Relaxed surfaces of CaLa2Bi2 (I4/mmm)

Miller indices refer to the conventional cell with roughly a = 4.7 Å, c = 31.0 Å. A slab's termination, or an adsorbate's site, needn't be the most stable one. Unless it was free, the lattice is the bulk crystal's, which may come from another functional.

A (3 1 10) slab (32 Bi, 16 Ca and 32 La atoms), relaxed in r2SCAN+rVV10 with the first 36 atoms held:
80
Lattice="14.962 0 0 0 17.1843 0 0 0 27.9027" pbc="T T F"
La 4.489 3.095 11.922
La 10.473 9.932 11.94
Bi 5.985 13.406 11.922
Bi 8.977 16.806 11.94
La 1.496 16.969 11.861
La 13.466 13.243 12.001
Bi 2.992 9.323 12.234
Ca 5.237 6.839 12.604
Ca 12.718 6.839 12.604
Bi 7.481 4.355 12.974
La 11.97 0.436 13.208
Bi 4.489 0.273 13.287
La 0 3.747 13.269
La 5.985 10.583 13.287
La 8.977 13.894 13.348
Bi 1.496 14.057 13.269
Bi 13.466 9.974 13.581
Ca 0.748 7.491 13.951
Ca 8.229 7.491 13.951
Bi 2.992 5.007 14.321
Bi 0 0.924 14.634
La 7.481 1.087 14.555
La 10.473 4.398 14.616
La 1.496 11.235 14.634
Bi 11.97 14.709 14.616
La 4.489 14.545 14.695
Bi 8.977 10.626 14.928
Ca 3.741 8.142 15.298
Ca 11.222 8.142 15.298
Bi 13.466 5.658 15.668
La 2.992 1.739 15.902
Bi 10.473 1.575 15.981
La 5.985 5.049 15.963
La 11.97 11.886 15.981
La 0 15.197 16.042
Bi 7.481 15.36 15.963
Ca 2.888 4.733 8.081
La 2.971 1.175 8.235
La 0.202 15.077 8.238
Bi 5.924 2.263 9.007
La 13.643 1.742 9.247
Bi 3.183 15.418 9.195
Bi 0.133 12.162 9.265
La 10.646 15.641 9.498
Ca 6.436 5.532 9.639
Ca 13.986 5.551 9.57
Bi 12.092 8.055 9.692
Bi 1.473 2.941 10.477
La 8.866 2.514 10.583
La 14.877 9.343 10.626
Bi 10.503 12.806 10.617
Bi 13.502 16.185 10.721
La 5.906 16.378 10.703
La 2.978 12.635 10.842
Ca 9.781 6.236 10.857
Bi 7.478 8.493 11.002
Ca 2.275 6.218 11.129
Bi 11.977 3.595 11.555
Bi 4.49 11.328 16.242
Ca 6.782 8.725 16.777
Bi 8.995 6.442 16.88
Ca 14.018 8.823 17.034
La 13.474 2.284 17.076
La 10.54 15.792 17.197
Bi 2.957 15.963 17.234
Bi 5.949 2.189 17.291
La 1.598 5.682 17.264
La 7.508 12.465 17.329
Bi 0.08 11.997 17.49
Bi 4.423 7.119 18.291
Ca 2.291 9.498 18.276
Ca 9.879 9.534 18.3
La 5.832 16.516 18.396
Bi 1.34 2.862 18.64
La 3.002 13.108 18.594
Bi 13.301 16.603 18.746
Bi 10.416 12.812 18.826
Ca 5.502 10.005 19.692
La 13.365 13.583 19.655
La 1.291 17.139 19.665

A (219) slab (24 Bi, 12 Ca and 24 La atoms), relaxed in r2SCAN+rVV10 with the first 25 atoms held:
60
Lattice="10.5798 0 0 -3.1739 18.1659 0 0 0 28.6358" pbc="T T F"
Bi 5.29 0.731 11.97
La 6.348 14.696 12.071
Ca 6.348 3.882 12.516
La 3.174 11.233 12.96
Bi 7.406 7.032 13.061
Bi -1.058 15.096 13.067
La 8.464 0.71 13.226
Ca 9.522 4.436 13.417
La 0 8.163 13.608
Bi 1.058 1.84 13.772
Bi 6.348 11.942 13.766
La 2.116 15.805 13.873
Ca 2.116 4.991 14.318
La -1.058 12.342 14.762
Bi 3.174 8.142 14.863
Bi 5.29 16.206 14.869
La 4.232 1.819 15.028
Ca 5.29 5.545 15.219
La 6.348 9.272 15.41
Bi 7.406 2.949 15.574
Bi 2.116 13.051 15.568
La -2.116 16.914 15.675
Ca 8.464 6.1 16.12
La 5.29 13.451 16.564
Bi -1.058 9.251 16.665
La 7.665 15.781 8.137
Bi 0.124 16.359 8.585
La 4.513 12.527 8.867
Bi 7.581 12.877 9.362
La 3.127 16.86 9.717
Bi 4.39 9.755 10.168
Bi 6.329 17.69 10.273
Ca -0.392 2.748 10.518
La -0.011 13.628 10.464
Ca 3.072 3.244 11.328
Bi 1.072 5.75 11.342
La 7.423 10.221 11.329
Bi 3.166 14.074 11.265
La -1.048 17.793 11.363
La 4.078 7.137 11.884
Bi 0.025 10.791 11.948
Bi 1.036 17.36 16.702
La 0.119 2.913 16.807
La 2.123 10.343 17.234
Bi 3.189 4.19 17.256
Ca 1.214 6.687 17.325
La 4.217 17.948 17.297
Bi -2.105 14.087 17.394
La 1.085 14.518 18.165
Ca 4.694 7.135 18.322
Bi 5.282 10.509 18.27
Bi 10.433 0.247 18.457
La 8.463 11.314 18.994
Bi 4.073 15.305 19.256
Ca 8.747 7.482 19.386
La 7.129 15.656 19.782
Bi 0.935 11.805 20.105
La 4.029 12.408 20.523
Ca 1.971 8.885 20.715
Ca 5.939 9.317 21.328

A (316) slab (32 Bi, 16 Ca and 32 La atoms), relaxed in r2SCAN+rVV10 with the first 36 atoms held:
80
Lattice="14.962 0 0 -5.9848 16.1084 0 0 0 28.4345" pbc="T T F"
La 1.496 4.203 11.993
Ca 3.741 1.042 12.131
Ca 11.222 1.042 12.131
Bi 7.481 14.64 12.08
Bi 8.977 3.553 12.181
La 0 13.99 12.269
La 4.489 7.456 12.607
Bi 11.97 7.631 12.556
Bi 0 10.979 13.142
La 7.481 11.153 13.092
La 11.97 4.62 13.43
Bi 2.992 15.057 13.517
Ca 6.733 1.459 13.568
Ca 14.214 1.459 13.568
Bi 4.489 3.97 13.618
La -4.489 14.407 13.706
La 0 7.873 14.044
Bi 7.481 8.048 13.993
La 2.992 11.57 14.529
Bi 10.473 11.396 14.579
La 7.481 5.036 14.867
Ca 2.244 1.876 15.005
Ca 9.725 1.876 15.005
Bi -1.496 15.474 14.954
Bi 0 4.387 15.055
La 5.985 14.824 15.143
Bi 2.992 8.464 15.43
La 10.473 8.29 15.481
Bi 5.985 11.813 16.016
La -1.496 11.987 15.966
La 2.992 5.453 16.304
Ca 5.237 2.293 16.442
Ca 12.718 2.293 16.442
Bi 8.977 15.891 16.391
Bi 10.473 4.804 16.492
La 1.496 15.241 16.58
Ca -4.041 16.037 7.469
La -1.461 12.699 8.263
Bi -1.434 9.65 8.828
Ca 12.566 0.209 8.905
Ca 5.181 0.103 8.99
La 6.17 9.82 9.187
Bi 1.459 13.671 9.247
Bi 3.058 2.508 9.327
La 8.99 13.233 9.556
Bi 6.102 6.771 9.711
La -1.318 6.697 10.026
Bi 9.087 10.138 10.215
Ca 8.407 0.627 10.273
La 1.388 10.361 10.385
Ca 0.687 0.744 10.563
La 5.878 3.769 10.602
Bi -3.011 14.142 10.721
Bi 13.45 3.127 10.76
La 4.45 13.644 10.827
Bi 1.584 7.209 11.073
La 8.903 7.065 11.362
Bi 4.441 10.599 11.717
La -2.97 10.734 11.688
Bi -1.438 8.832 16.833
La 5.942 8.708 16.871
La 9.054 12.427 17.206
Bi 1.413 12.222 17.473
Bi 10.464 0.117 17.728
La -1.477 5.803 17.75
Bi 6.061 5.325 17.911
La -2.884 15.657 17.964
La 1.6 9.077 18.173
Ca 8.362 2.519 18.284
Ca 0.717 2.713 18.286
Bi 8.821 9.398 18.336
La 4.299 12.812 18.531
La 9.048 6.377 18.872
Bi -3.105 12.647 18.852
Bi 5.916 0.685 19.134
Bi 1.531 5.729 19.351
La -3.186 9.592 19.362
Ca 4.057 3.182 19.588
Bi 4.418 9.866 19.74
La 4.369 6.861 20.225

A (109) slab (16 Bi, 8 Ca and 16 La atoms), relaxed in r2SCAN+rVV10 with the first 15 atoms held:
40
Lattice="4.7314 0 0 -2.3657 26.3183 0 0 0 26.7741" pbc="T T F"
La 2.366 1.546 11.445
Bi 0 10.503 11.699
Bi 0 22.193 11.689
La 0 16.465 11.854
Ca 2.366 5.266 12.541
La 2.366 20.386 13.227
Bi 0 0.029 13.382
Bi 2.366 14.657 13.392
La 2.366 8.987 13.636
Ca 0 3.352 13.931
La 0 24.036 14.226
Bi 0 6.675 14.48
Bi 0 18.366 14.471
La 0 12.637 14.636
Ca 2.366 1.438 15.322
Bi 0 7.711 7.951
Ca 0 11.365 7.981
La 2.366 16.483 8.165
La 2.366 5.532 8.709
Bi 0 14.476 9.068
Bi 0 25.875 9.12
La 0 20.062 9.306
Ca 2.366 9.211 9.55
La 2.366 24.295 10.547
Bi 0 3.969 10.618
Bi 2.366 18.407 10.646
La 2.366 12.828 10.766
Ca 0 7.271 11.159
La 2.366 16.596 15.869
Bi 2.366 22.443 16.032
Bi 2.366 10.905 16.147
La 2.366 5.044 16.621
La 0 20.271 16.893
Ca 2.366 25.87 16.965
Bi 0 2.753 17.075
La 0 8.758 17.239
Bi 0 14.882 17.471
La 2.366 13.025 18.371
Ca 0 23.456 18.399
Bi 2.366 7.314 18.733

A (310) slab (28 Bi, 14 Ca and 28 La atoms), relaxed in r2SCAN+rVV10:
70
Lattice="14.962 0 0 7.481 15.4704 0 0 0 26.1134" pbc="T T F"
Bi 7.606 9.247 7.798
Bi 7.491 2.685 7.926
Ca 4.937 0.594 8.033
La 7.527 12.343 8.006
Ca 19.791 15.359 8.053
La 7.652 6.057 8.219
Bi 10.481 13.138 9.137
Bi 17.99 9.17 9.232
Bi 2.995 2.649 9.425
Bi 10.587 6.215 9.359
La 17.984 12.267 9.363
Ca 0.704 0.338 9.539
La 10.428 9.47 9.485
Ca 15.693 15.438 9.482
La 10.319 3.08 9.606
La 3.126 6.021 9.668
Bi 13.479 9.314 10.68
La 13.409 12.488 10.684
Bi 20.914 13.081 10.747
Bi 13.389 2.425 10.817
La 5.985 9.469 10.757
La 6.034 3.022 10.922
La 13.386 6.051 10.998
Bi 6.011 6.202 10.969
Ca 3.677 0.06 11.337
Ca 18.633 15.466 11.477
La 16.448 9.443 12.16
La 8.956 12.53 12.176
Bi 16.443 13.062 12.214
Bi 16.432 6.17 12.349
Bi 8.947 9.323 12.296
La 1.451 2.992 12.366
La 8.998 6.019 12.433
Bi 8.97 2.395 12.485
Ca 6.733 0 13.057
Ca 14.214 0 13.057
Bi 11.977 13.076 13.628
La 11.949 9.452 13.68
La 19.496 12.478 13.747
Bi 12 6.148 13.817
Bi 4.515 9.301 13.765
Bi 4.504 2.408 13.9
La 11.99 2.941 13.937
La 4.499 6.027 13.953
Ca 2.313 0.005 14.636
Ca 17.269 15.41 14.776
Bi 14.936 9.268 15.144
La 7.561 9.42 15.116
La 14.913 12.449 15.192
Bi 7.558 13.046 15.297
Bi 14.995 2.389 15.366
La 7.538 2.982 15.429
La 14.962 6.001 15.357
Bi 7.468 6.157 15.433
La 17.821 9.45 16.446
La 10.628 12.391 16.508
Ca 5.254 0.032 16.632
La 10.518 6 16.629
Ca 20.243 15.132 16.574
La 2.963 3.203 16.75
Bi 17.952 12.822 16.689
Bi 10.36 9.256 16.755
Bi 17.919 6.3 16.881
Bi 10.465 2.332 16.977
La 13.295 9.413 17.894
Ca 1.156 0.111 18.06
La 13.419 3.128 18.108
Ca 16.01 14.876 18.081
Bi 13.456 12.785 18.187
Bi 13.341 6.223 18.316

A (318) slab (32 Bi, 16 Ca and 32 La atoms), relaxed in r2SCAN+rVV10 with the first 38 atoms held:
80
Lattice="14.962 0 0 4.4886 16.5877 0 0 0 28.1172" pbc="T T F"
Bi 8.977 3.855 11.839
La 4.489 7.781 11.925
Bi 11.97 7.95 11.859
Ca 3.741 1.35 12.006
Ca 11.222 1.35 12.006
La 7.481 11.506 12.088
Bi 14.962 11.337 12.153
Bi 17.954 15.432 12.173
La 10.473 14.801 12.418
La 11.97 5.026 12.99
Bi 4.489 4.395 13.235
La 14.962 8.321 13.32
Bi 7.481 8.49 13.255
Ca 6.733 1.889 13.402
Ca 14.214 1.889 13.402
Bi 10.473 11.877 13.549
La 17.954 12.046 13.483
Bi 13.466 15.971 13.569
La 5.985 15.341 13.813
La 7.481 5.566 14.386
Bi 14.962 4.935 14.63
La 10.473 8.861 14.716
Bi 2.992 9.03 14.65
Ca 2.244 2.429 14.797
Ca 9.725 2.429 14.797
Bi 5.985 12.417 14.944
La 13.466 12.586 14.879
Bi 8.977 16.511 14.964
La 16.458 15.88 15.208
La 2.992 6.106 15.781
Bi 10.473 5.475 16.025
Bi 13.466 9.569 16.046
La 5.985 9.4 16.111
Ca 5.237 2.969 16.193
Ca 12.718 2.969 16.193
Bi 16.458 12.956 16.34
La 8.977 13.125 16.274
Bi 14.962 0.463 16.36
Ca 6.427 16.376 7.438
La 6.21 9.832 8.315
La 8.939 13.25 8.513
Ca 5.188 0.177 8.943
Ca 12.606 0.344 8.909
Bi 3.058 2.555 9.071
Bi 6.118 6.852 9.115
Bi 9.153 10.212 9.3
Bi 11.916 14.213 9.447
La 16.597 10.39 9.628
La 4.559 13.804 9.7
Ca 8.408 0.764 10.208
La 5.881 3.939 10.25
Ca 0.709 0.848 10.498
Bi 13.436 3.151 10.543
Bi 16.486 7.454 10.488
La 8.956 7.273 10.729
Bi 4.516 10.836 10.811
La 11.893 11.009 10.881
Bi 7.472 14.841 10.893
La 14.916 14.323 11.015
La 1.415 4.455 11.392
La 12.056 16.429 16.771
La 13.495 6.588 17.183
Bi 6.039 6.064 17.33
La 16.534 9.894 17.311
Bi 8.928 10.117 17.287
Bi 10.492 1.069 17.55
La 4.505 13.666 17.467
Bi 11.939 13.408 17.698
La 3.106 0.35 17.949
Ca 8.373 3.394 17.947
Ca 15.668 3.547 17.973
La 8.916 7.268 18.463
La 11.782 10.479 18.585
Bi 16.56 6.658 18.786
Bi 4.304 10.758 18.88
Bi 5.909 1.628 19.035
Bi 7.349 14.015 19.081
Ca 4.015 4.106 19.21
La 4.549 7.782 19.61
La 7.295 11.015 19.867

A (1 0 13) slab (40 Bi, 20 Ca and 40 La atoms), relaxed in r2SCAN+rVV10 with the first 34 atoms held:
100
Lattice="4.7314 0 0 0 68.8521 0 0 0 26.271" pbc="T T F"
Bi 0 7.017 11.24
Bi 2.366 41.443 11.24
La 2.366 20.365 11.453
La 0 54.791 11.453
La 0 12.697 12.003
La 2.366 47.123 12.003
La 2.366 4.822 12.142
Ca 0 25.973 12.072
La 0 39.248 12.142
Ca 2.366 60.399 12.072
La 2.366 31.581 12.692
La 0 66.007 12.692
Bi 2.366 10.502 12.904
Bi 0 44.928 12.904
Bi 0 18.555 13.12
Ca 2.366 23.859 13.136
Bi 2.366 52.981 13.12
Ca 0 58.285 13.136
Bi 0 29.163 13.151
Bi 2.366 63.589 13.151
Bi 0 2.79 13.367
Bi 2.366 37.216 13.367
La 2.366 16.138 13.579
La 0 50.564 13.579
La 0 8.47 14.129
La 2.366 42.896 14.129
Ca 0 21.746 14.199
Ca 2.366 56.172 14.199
La 2.366 0.595 14.268
La 0 35.021 14.268
La 2.366 27.354 14.818
La 0 61.78 14.818
Bi 2.366 6.275 15.031
Bi 0 40.701 15.031
Ca 2.366 0.673 7.524
La 2.366 12.916 8.238
La 0 47.343 8.243
La 0 5.508 8.517
La 2.366 39.789 8.566
Ca 2.366 32.806 8.724
Bi 0 10.945 8.846
Bi 2.366 45.371 8.85
Ca 0 67.013 8.799
Bi 2.366 18.76 8.853
Bi 0 53.191 8.852
Bi 0 26.943 9.012
Bi 2.366 61.334 9.011
Bi 2.366 3.403 9.091
Bi 0 37.712 9.103
La 2.366 24.658 9.384
La 0 59.057 9.382
Ca 0 30.263 9.691
Ca 2.366 64.605 9.69
La 0 16.964 10.019
La 2.366 51.394 10.018
La 2.366 8.982 10.126
La 0 43.411 10.138
La 0 1.456 10.514
La 2.366 35.879 10.543
Bi 2.366 14.679 10.763
Bi 0 49.113 10.762
Ca 2.366 28.107 10.897
Ca 0 62.521 10.902
Bi 0 22.833 11.022
Bi 2.366 57.251 11.03
Bi 2.366 67.896 11.096
Bi 0 33.446 11.16
Bi 2.366 48.698 15.111
Bi 0 14.249 15.175
Bi 0 24.894 15.241
Bi 2.366 59.311 15.249
Ca 2.366 19.623 15.369
Ca 0 54.038 15.374
Bi 2.366 33.031 15.509
Bi 0 67.465 15.508
La 0 46.265 15.728
La 2.366 11.836 15.757
La 0 4.31 16.145
La 2.366 38.733 16.133
La 0 30.751 16.253
La 2.366 65.18 16.252
Ca 0 17.539 16.581
Ca 2.366 51.881 16.58
La 2.366 23.087 16.889
La 0 57.486 16.887
Bi 0 9.889 17.18
Bi 2.366 44.432 17.168
Bi 0 20.811 17.26
Bi 2.366 55.202 17.259
Bi 2.366 2.348 17.425
Bi 2.366 28.954 17.419
Bi 0 36.773 17.421
Bi 0 63.384 17.418
Ca 2.366 15.131 17.472
Ca 0 49.338 17.547
La 0 42.356 17.705
La 2.366 7.785 17.754
La 0 0.377 18.033
La 2.366 34.801 18.028
Ca 0 12.619 18.747

A (2 1 11) slab (28 Bi, 14 Ca and 28 La atoms), relaxed in r2SCAN+rVV10 with the first 27 atoms held:
70
Lattice="10.5798 0 0 3.1739 19.359 0 0 0 28.6842" pbc="T T F"
Bi 8.464 5.214 12.156
La 2.116 1.358 12.41
Bi 7.406 10.168 12.401
Ca 8.464 13.356 12.651
La 1.058 5.995 12.893
Bi 9.522 16.544 12.901
Bi 5.29 2.139 13.146
La 12.696 17.72 13.34
Ca 11.638 13.992 13.497
La 10.58 10.264 13.653
Bi 4.232 6.486 13.847
La 8.464 2.63 14.1
Bi 3.174 11.44 14.092
Ca 4.232 14.628 14.342
La 7.406 7.267 14.584
Bi 5.29 17.816 14.592
Bi 1.058 3.411 14.837
La 8.464 18.992 15.031
Ca 7.406 15.264 15.188
La 6.348 11.536 15.344
Bi 10.58 7.758 15.538
La 4.232 3.902 15.791
Bi 9.522 12.712 15.783
Ca 10.58 15.9 16.033
La 3.174 8.539 16.275
Bi 11.638 19.088 16.283
Bi 7.406 4.683 16.528
La 3.572 2.263 8.272
Bi 6.546 2.909 8.769
Ca 6.064 10.735 9.002
Bi 7.483 13.867 9.608
La 9.534 3.416 9.816
Ca 9.502 11.372 9.796
Bi 6.549 18.956 9.762
La 10.519 15.078 10.093
Bi 2.13 4.147 10.305
La 8.529 7.899 10.445
Ca 2.211 11.96 10.58
Bi 11.584 8.867 10.8
La 6.393 0.267 10.868
La 5.299 4.706 11.295
Bi 3.104 15.16 11.265
Bi 9.587 0.77 11.399
La 6.278 16.405 11.514
Ca 5.301 12.735 11.711
La 4.167 9.064 11.978
La 1.078 0.917 16.76
Ca 3.122 16.643 16.923
La 2.139 12.811 17.062
Bi 6.293 9.1 17.286
Bi 5.316 14.071 17.415
La 10.561 5.116 17.481
Ca 6.392 17.219 17.738
La 9.493 9.59 17.84
Bi 4.3 1.021 17.904
Bi 3.169 5.935 18.274
La 7.538 2.085 18.385
La 8.521 14.142 18.711
La 6.401 6.438 18.939
Bi 1.925 10.356 18.955
Ca 9.487 17.866 19.003
Bi 11.654 15.368 19.123
Bi 10.689 2.297 19.628
La 3.127 3.252 19.871
Ca 12.769 18.594 19.915
Bi 9.355 7.052 19.975
La 4.253 15.4 20.212
La 1.727 7.701 20.473
Ca 5.583 19.042 20.637
Bi 7.271 16.332 20.757
